Relaxed structures: Fm-3m YSe(100) on Pnma IrGe(001)

6 cells of YSe(100) on 5 of IrGe(001), with [001] along [100]; the film is strained by +3.1% and −3.2% in the plane and +0.2% along its normal. The learned potential PET-MAD placed the film on the substrate, for up to three pairs of terminations. DFT then relaxed up to 6 Å on each side of the interface, with the rest of the substrate held and the rest of the film rigid, and the same atoms of each slab alone.

The interface (40 Ge, 40 Ir, 30 Se and 30 Y atoms), relaxed in r2SCAN+rVV10:
140
Lattice="0 5.5598 0 -17.754 0 0 0 0 40.32" pbc="T T F"
Ge -16.865 1.665 7.326
Ge -13.314 1.665 7.326
Ge -9.763 1.665 7.326
Ge -6.212 1.665 7.326
Ge -2.662 1.665 7.326
Ir -15.093 0.021 8.031
Ir -11.542 0.021 8.031
Ir -7.991 0.021 8.031
Ir -4.441 0.021 8.031
Ir -0.89 0.021 8.031
Ir -15.091 2.823 8.468
Ir -11.54 2.823 8.468
Ir -7.989 2.823 8.468
Ir -4.438 2.823 8.468
Ir -0.887 2.823 8.468
Ge -16.866 4.479 9.292
Ge -13.316 4.479 9.292
Ge -9.765 4.479 9.292
Ge -6.214 4.479 9.292
Ge -2.663 4.479 9.292
Ge -15.091 1.095 10.265
Ge -11.54 1.095 10.265
Ge -7.99 1.095 10.265
Ge -4.439 1.095 10.265
Ge -0.888 1.095 10.265
Ir -16.868 2.783 11.077
Ir -13.317 2.783 11.077
Ir -9.766 2.783 11.077
Ir -6.215 2.783 11.077
Ir -2.665 2.783 11.077
Ir -16.867 0.006 11.594
Ir -13.316 0.006 11.594
Ir -9.765 0.006 11.594
Ir -6.215 0.006 11.594
Ir -2.664 0.006 11.594
Ge -15.091 3.842 12.427
Ge -11.54 3.842 12.427
Ge -7.989 3.842 12.427
Ge -4.439 3.842 12.427
Ge -0.888 3.842 12.427
Ge -16.866 1.717 13.399
Ge -13.315 1.717 13.399
Ge -9.765 1.717 13.399
Ge -6.214 1.717 13.399
Ge -2.663 1.717 13.399
Ir -7.918 5.549 14.205
Ir -4.508 5.548 14.208
Ir -11.589 0.013 14.299
Ir -0.844 0.014 14.297
Ir -15.089 5.546 14.29
Ir -11.537 2.812 14.691
Ir -0.892 2.812 14.691
Ir -15.091 2.75 14.758
Ir -7.974 2.757 14.75
Ir -4.454 2.757 14.75
Ge -9.723 4.441 15.415
Ge -2.704 4.44 15.423
Ge -16.857 4.405 15.595
Ge -13.327 4.403 15.602
Ge -6.214 4.417 15.638
Ge -7.99 1.022 16.504
Ge -4.444 1.024 16.507
Ge -15.095 0.988 16.573
Ge -11.618 1.401 16.622
Ge -0.823 1.396 16.619
Ir -9.607 2.742 17.332
Ir -2.827 2.741 17.342
Ir -16.653 2.702 17.523
Ir -13.541 2.701 17.532
Ir -6.221 2.802 17.564
Ir -10.006 5.488 17.639
Ir -2.432 5.488 17.651
Ir -6.218 0.123 17.949
Ir -17.103 5.5 17.895
Ir -13.09 5.502 17.9
Ge -11.498 3.618 18.549
Ge -8.031 4.157 18.535
Ge -4.411 4.154 18.537
Ge -15.097 4.315 18.478
Ge -0.932 3.617 18.554
Y -8.578 1.395 19.647
Y -3.87 1.396 19.654
Y -15.112 1.462 19.768
Y -6.23 4.261 20.85
Y -12.181 4.356 21.192
Y -0.301 4.363 21.213
Se -12.333 1.553 21.301
Se -0.153 1.558 21.299
Se -15.12 4.222 21.345
Se -9.226 4.322 21.377
Se -3.247 4.317 21.38
Se -6.23 1.505 21.472
Y -12.186 1.535 24.09
Y -0.295 1.537 24.09
Y -9.189 4.317 24.131
Y -3.291 4.318 24.138
Se -15.117 1.531 24.201
Se -9.21 1.537 24.203
Y -6.239 1.534 24.23
Se -3.27 1.538 24.203
Y -15.117 4.313 24.178
Se -12.148 4.314 24.176
Se -6.239 4.314 24.153
Se -0.331 4.316 24.182
Y -15.117 1.534 27.092
Se -12.158 1.534 27.092
Y -9.199 1.534 27.092
Se -6.24 1.534 27.092
Y -3.281 1.534 27.092
Se -0.322 1.534 27.092
Se -15.117 4.314 27.092
Y -12.158 4.314 27.092
Se -9.199 4.314 27.092
Y -6.24 4.314 27.092
Se -3.281 4.314 27.092
Y -0.322 4.314 27.092
Se -15.119 1.534 29.881
Se -9.201 1.534 29.881
Se -3.283 1.534 29.881
Se -12.16 4.314 29.881
Se -6.242 4.314 29.881
Se -0.324 4.314 29.881
Y -12.161 1.533 30.029
Y -6.243 1.533 30.029
Y -0.325 1.533 30.029
Y -15.12 4.313 30.029
Y -9.202 4.313 30.029
Y -3.284 4.313 30.029
Y -15.123 1.537 32.602
Y -9.205 1.537 32.602
Y -3.287 1.537 32.602
Y -12.164 4.317 32.602
Y -6.246 4.317 32.602
Y -0.328 4.317 32.602
Se -12.163 1.537 33.013
Se -6.245 1.537 33.013
Se -0.328 1.537 33.013
Se -15.122 4.317 33.013
Se -9.204 4.317 33.013
Se -3.287 4.317 33.013

The strained slab of Fm-3m YSe(100) alone (30 Se and 30 Y atoms), relaxed in r2SCAN+rVV10:
60
Lattice="0 5.5598 0 -17.754 0 0 0 0 25.6" pbc="T T F"
Se -12.164 1.553 6.774
Se -6.241 1.553 6.776
Se -0.325 1.553 6.77
Se -15.111 4.333 6.776
Se -9.194 4.333 6.77
Se -3.28 4.333 6.774
Y -15.124 1.553 7.262
Y -9.204 1.553 7.263
Y -3.281 1.553 7.262
Y -12.15 4.333 7.262
Y -6.238 4.333 7.262
Y -0.319 4.333 7.263
Y -12.144 1.552 9.756
Y -6.236 1.552 9.756
Y -0.315 1.552 9.754
Y -15.126 4.332 9.757
Y -9.205 4.332 9.754
Y -3.28 4.332 9.756
Se -15.107 1.552 10.015
Se -9.191 1.552 10.017
Se -3.277 1.552 10.016
Se -12.166 4.332 10.016
Se -6.242 4.332 10.015
Se -0.326 4.332 10.017
Y -15.114 1.552 12.808
Se -12.155 1.552 12.808
Y -9.196 1.552 12.808
Se -6.237 1.552 12.808
Y -3.278 1.552 12.808
Se -0.319 1.552 12.808
Se -15.114 4.332 12.808
Y -12.155 4.332 12.808
Se -9.196 4.332 12.808
Y -6.237 4.332 12.808
Se -3.278 4.332 12.808
Y -0.319 4.332 12.808
Se -15.116 1.552 15.598
Se -9.197 1.552 15.598
Se -3.28 1.552 15.598
Se -12.156 4.332 15.598
Se -6.239 4.332 15.598
Se -0.32 4.332 15.598
Y -12.158 1.551 15.745
Y -6.24 1.551 15.745
Y -0.322 1.551 15.745
Y -15.117 4.331 15.745
Y -9.199 4.331 15.745
Y -3.281 4.331 15.745
Y -15.12 1.555 18.319
Y -9.202 1.555 18.319
Y -3.284 1.555 18.319
Y -12.161 4.335 18.319
Y -6.243 4.335 18.319
Y -0.325 4.335 18.319
Se -12.16 1.554 18.729
Se -6.242 1.554 18.729
Se -0.324 1.554 18.729
Se -15.119 4.334 18.729
Se -9.201 4.334 18.729
Se -3.283 4.334 18.729
